Relaxed structures: R-3c GaF3(0001) on Fm-3m SrCl2(111)

2 cells of GaF3(0001) on 2 of SrCl2(111), with [11-20] along [10-1]; the film is strained by +1.9% and +1.9% in the plane and −0.9% along its normal. The learned potential PET-MAD placed the film on the substrate, for up to three pairs of terminations. DFT then relaxed up to 6 Å on each side of the interface, with the rest of the substrate held and the rest of the film rigid, and the same atoms of each slab alone.

The interface (20 Cl, 54 F, 18 Ga and 10 Sr atoms), relaxed in r2SCAN+rVV10:
102
Lattice="4.923 0 0 0 8.5269 0 0 0 53.76" pbc="T T F"
Cl 2.463 1.424 7.271
Cl 0.002 5.687 7.271
Sr 4.921 2.84 8.373
Sr 2.459 7.103 8.373
Cl 0.001 0.001 9.373
Cl 2.462 4.264 9.373
Cl 4.921 2.842 11.37
Cl 2.46 7.105 11.37
Sr 0 0 12.37
Sr 2.462 4.263 12.37
Cl 2.462 1.421 13.375
Cl 0 5.685 13.375
Cl 0 0 15.385
Cl 2.462 4.263 15.385
Sr 2.462 1.421 16.39
Sr 0 5.685 16.39
Cl 0 2.842 17.394
Cl 2.462 7.106 17.394
Cl 2.462 1.421 19.404
Cl 0 5.685 19.404
Sr 0 2.842 20.409
Sr 2.462 7.106 20.409
Cl 2.505 4.278 21.398
Cl 4.874 8.517 21.415
Cl 2.332 7.188 23.396
Cl 0.157 2.754 23.477
Sr 2.651 4.38 24.356
Sr 4.684 8.379 24.564
Cl 0.256 5.62 25.518
Cl 2.907 1.935 25.895
F 3.256 7.448 26.486
F 0.599 0.484 26.625
F 2.748 4.763 26.68
Ga 3.809 6.019 27.492
Ga 1.605 1.557 27.673
F 0.035 7.151 28.548
F 0.015 2.019 28.555
F 4.579 4.593 28.569
F 2.432 2.912 28.672
F 2.24 0.241 28.765
F 2.453 6.133 28.801
Ga 3.993 3.212 29.709
Ga 1.463 7.349 29.773
F 0.529 0.111 30.773
F 3.412 1.754 30.798
F 0.597 3.346 30.799
F 3.041 4.397 30.823
F 0.82 5.974 30.867
F 2.988 7.581 30.893
Ga 3.948 0.314 31.905
Ga 1.503 4.569 31.919
F 2.418 0.483 32.992
F 4.887 1.55 32.994
F 2.108 3.156 32.996
F 4.88 4.747 32.992
F 2.426 5.813 32.994
F 4.569 7.42 32.996
Ga 1.496 1.728 34.082
Ga 3.957 5.991 34.082
F 0.89 0.301 35.169
F 3.023 1.91 35.179
F 0.576 2.976 35.172
F 3.352 4.564 35.169
F 0.561 6.173 35.179
F 3.037 7.239 35.172
Ga 3.96 3.151 36.263
Ga 1.499 7.414 36.263
F 2.418 3.325 37.349
F 4.88 7.589 37.349
F 2.426 0.128 37.351
F 4.569 1.735 37.353
F 4.887 4.392 37.351
F 2.108 5.999 37.353
Ga 3.957 0.307 38.439
Ga 1.496 4.57 38.439
F 0.561 0.489 39.535
F 3.037 1.555 39.528
F 0.89 3.143 39.526
F 3.023 4.752 39.535
F 0.576 5.818 39.528
F 3.352 7.407 39.526
Ga 1.508 1.736 40.605
Ga 3.953 5.979 40.625
F 2.143 0.321 41.675
F 4.914 1.909 41.694
F 2.401 2.99 41.713
F 4.545 4.547 41.747
F 2.42 6.2 41.716
F 4.869 7.247 41.685
Ga 3.948 3.069 42.807
Ga 1.47 7.484 42.768
F 0.543 0.193 43.839
F 3.398 1.659 43.824
F 0.817 5.985 43.78
F 3.087 4.372 43.931
F 2.913 7.54 43.941
F 0.522 3.327 44.037
Ga 1.498 4.662 44.806
Ga 4.003 0.077 45.084
F 4.739 7.228 45.882
F 3.206 1.059 46.266
F 1.792 4.785 46.476

The strained slab of R-3c GaF3(0001) alone (54 F and 18 Ga atoms), relaxed in r2SCAN+rVV10:
72
Lattice="4.923 0 0 0 8.5269 0 0 0 33.6" pbc="T T F"
F 1.492 1.686 6.583
F 4.176 4.957 6.834
F 3.286 7.638 7.229
Ga 3.862 6.177 8.02
Ga 1.535 1.698 8.275
F 4.843 1.975 9.098
F 2.467 3.029 9.118
F 0.07 7.247 9.129
F 2.138 0.329 9.293
F 4.58 4.682 9.312
F 2.412 6.1 9.25
Ga 3.994 3.253 10.281
Ga 1.502 7.349 10.308
F 3.402 1.764 11.329
F 0.566 0.105 11.363
F 0.61 3.309 11.374
F 3.028 4.399 11.412
F 0.862 5.992 11.427
F 3.035 7.598 11.383
Ga 3.961 0.324 12.451
Ga 1.494 4.57 12.479
F 2.42 0.487 13.549
F 4.881 4.75 13.549
F 4.888 1.553 13.551
F 2.109 3.16 13.553
F 2.427 5.817 13.551
F 4.571 7.423 13.553
Ga 1.497 1.732 14.639
Ga 3.959 5.995 14.639
F 0.892 0.304 15.726
F 3.024 1.914 15.736
F 0.577 2.979 15.728
F 3.353 4.568 15.726
F 0.563 6.177 15.736
F 3.038 7.243 15.728
Ga 3.962 3.154 16.82
Ga 1.5 7.418 16.82
F 2.427 0.132 17.908
F 4.571 1.739 17.91
F 2.42 3.329 17.905
F 4.888 4.395 17.908
F 2.109 6.002 17.91
F 4.881 7.592 17.905
Ga 3.959 0.31 18.995
Ga 1.497 4.574 18.995
F 0.563 0.492 20.092
F 3.038 1.558 20.085
F 0.892 3.147 20.082
F 3.024 4.756 20.092
F 0.577 5.822 20.085
F 3.353 7.41 20.082
Ga 1.51 1.739 21.161
Ga 3.954 5.982 21.181
F 2.144 0.325 22.232
F 4.87 7.25 22.242
F 4.915 1.913 22.251
F 2.402 2.994 22.27
F 4.546 4.551 22.304
F 2.421 6.204 22.273
Ga 1.472 7.488 23.325
Ga 3.949 3.073 23.364
F 0.818 5.989 24.337
F 0.544 0.197 24.395
F 3.399 1.662 24.381
F 3.088 4.376 24.488
F 2.915 7.544 24.498
F 0.524 3.331 24.593
Ga 1.499 4.666 25.363
Ga 4.005 0.081 25.641
F 4.741 7.231 26.439
F 3.208 1.063 26.823
F 1.793 4.789 27.032

The interface (20 Cl, 54 F, 18 Ga and 10 Sr atoms), relaxed in r2SCAN+rVV10:
102
Lattice="4.923 0 0 0 8.5269 0 0 0 56" pbc="T T F"
Cl 2.463 1.424 7.573
Cl 0.002 5.687 7.573
Sr 4.921 2.84 8.676
Sr 2.459 7.103 8.676
Cl 0.001 0.001 9.675
Cl 2.462 4.264 9.675
Cl 4.921 2.842 11.673
Cl 2.46 7.105 11.673
Sr 0 0 12.673
Sr 2.462 4.263 12.673
Cl 2.462 1.421 13.678
Cl 0 5.685 13.678
Cl 0 0 15.687
Cl 2.462 4.263 15.687
Sr 2.462 1.421 16.692
Sr 0 5.685 16.692
Cl 0 2.842 17.697
Cl 2.462 7.106 17.697
Cl 2.462 1.421 19.707
Cl 0 5.685 19.707
Sr 0 2.842 20.712
Sr 2.462 7.106 20.712
Cl 0.069 0.01 21.688
Cl 2.396 4.259 21.68
Cl 2.7 7.003 23.795
Cl 4.407 2.696 24.023
Sr 0.178 8.391 24.528
Sr 3.17 4.613 25.899
Cl 1.699 1.921 26.128
Cl 0.656 5.965 26.234
F 3.685 8.338 26.505
Ga 2.779 0.833 27.696
F 4.519 3.382 28.29
F 2.944 5.593 28.256
F 1.944 7.958 28.596
F 4.326 0.877 28.708
F 1.935 2.028 28.904
Ga 0.209 2.346 29.628
Ga 2.565 6.539 29.693
F 1.101 3.626 30.718
F 1.005 6.687 30.671
F 3.568 7.758 30.669
F 0.763 0.903 30.833
F 3.628 2.524 30.794
F 3.228 5.178 30.803
Ga 2.619 3.71 31.831
Ga 0.152 7.989 31.825
F 4.124 0.668 32.914
F 1.994 2.289 32.91
F 4.137 3.896 32.941
F 1.679 4.947 32.923
F 4.47 6.563 32.897
F 1.694 8.131 32.904
Ga 2.602 0.871 33.997
Ga 0.14 5.135 33.997
F 1.06 1.046 35.083
F 3.529 2.112 35.085
F 0.749 3.719 35.087
F 3.522 5.309 35.083
F 1.067 6.376 35.085
F 3.211 7.983 35.087
Ga 0.138 2.291 36.173
Ga 2.599 6.554 36.173
F 4.455 0.864 37.26
F 1.665 2.473 37.27
F 4.14 3.539 37.263
F 1.994 5.127 37.26
F 4.126 6.736 37.27
F 1.679 7.802 37.263
Ga 2.602 3.713 38.353
Ga 0.14 7.977 38.353
F 1.067 0.691 39.442
F 3.211 2.298 39.444
F 1.06 3.888 39.44
F 3.529 4.955 39.442
F 0.749 6.562 39.444
F 3.522 8.152 39.44
Ga 2.599 0.87 40.53
Ga 0.138 5.133 40.53
F 4.146 1.055 41.601
F 1.699 2.155 41.601
F 4.461 3.713 41.62
F 1.656 5.316 41.631
F 4.131 6.366 41.624
F 2.003 7.96 41.621
Ga 0.157 2.287 42.672
Ga 2.601 6.539 42.732
F 0.857 0.819 43.639
F 3.529 2.489 43.751
F 3.189 5.08 43.752
F 3.544 7.819 43.774
F 0.986 3.502 43.889
F 1.054 6.697 43.856
Ga 0.185 8.045 44.846
Ga 2.56 3.61 44.881
F 4.49 1.148 45.726
F 2.178 2.054 45.925
F 1.666 8.026 45.99
F 2.626 4.649 46.259
F 4.085 7.408 46.268
Ga 3.036 0.505 46.701
F 3.006 0.707 48.403

The strained slab of R-3c GaF3(0001) alone (54 F and 18 Ga atoms), relaxed in r2SCAN+rVV10:
72
Lattice="4.923 0 0 0 8.5269 0 0 0 35.84" pbc="T T F"
F 2.953 1.059 6.798
Ga 2.971 1.236 8.498
F 3.989 2.87 8.949
F 3.176 5.862 8.91
F 1.577 2.255 9.162
F 2.086 8.25 9.284
F 4.431 0.587 9.452
Ga 0.131 2.208 10.333
Ga 2.595 6.712 10.292
F 0.994 6.791 11.249
F 1.004 3.549 11.332
F 3.499 2.432 11.424
F 3.096 5.179 11.4
F 0.829 0.928 11.54
F 3.515 7.809 11.473
Ga 2.56 3.727 12.446
Ga 0.158 7.985 12.506
F 4.097 3.917 13.548
F 4.136 0.679 13.599
F 1.98 2.3 13.566
F 1.634 4.945 13.554
F 4.464 6.555 13.552
F 1.69 8.111 13.58
Ga 2.579 0.868 14.649
Ga 0.118 5.131 14.649
F 1.038 1.042 15.736
F 3.506 2.109 15.738
F 0.727 3.716 15.74
F 3.499 5.306 15.736
F 1.045 6.372 15.738
F 3.188 7.979 15.74
Ga 0.115 2.287 16.826
Ga 2.577 6.551 16.826
F 4.433 0.86 17.913
F 1.642 2.47 17.922
F 4.118 3.535 17.915
F 1.971 5.124 17.913
F 4.104 6.733 17.922
F 1.656 7.799 17.915
Ga 2.579 3.71 19.006
Ga 0.118 7.973 19.006
F 1.045 0.688 20.094
F 3.188 2.295 20.097
F 1.038 3.885 20.092
F 3.506 4.951 20.094
F 0.727 6.558 20.097
F 3.499 8.148 20.092
Ga 2.577 0.866 21.182
Ga 0.115 5.13 21.182
F 4.124 1.052 22.254
F 1.677 2.151 22.254
F 4.438 3.709 22.273
F 1.633 5.312 22.284
F 4.108 6.362 22.277
F 1.981 7.957 22.274
Ga 0.134 2.283 23.325
Ga 2.578 6.535 23.384
F 0.835 0.815 24.292
F 3.506 2.485 24.404
F 3.167 5.076 24.405
F 3.521 7.815 24.427
F 0.964 3.499 24.542
F 1.032 6.694 24.509
Ga 2.538 3.607 25.534
Ga 0.163 8.042 25.498
F 4.468 1.145 26.378
F 2.156 2.051 26.578
F 1.644 8.023 26.643
F 2.603 4.645 26.912
F 4.062 7.405 26.921
Ga 3.014 0.502 27.354
F 2.983 0.704 29.056
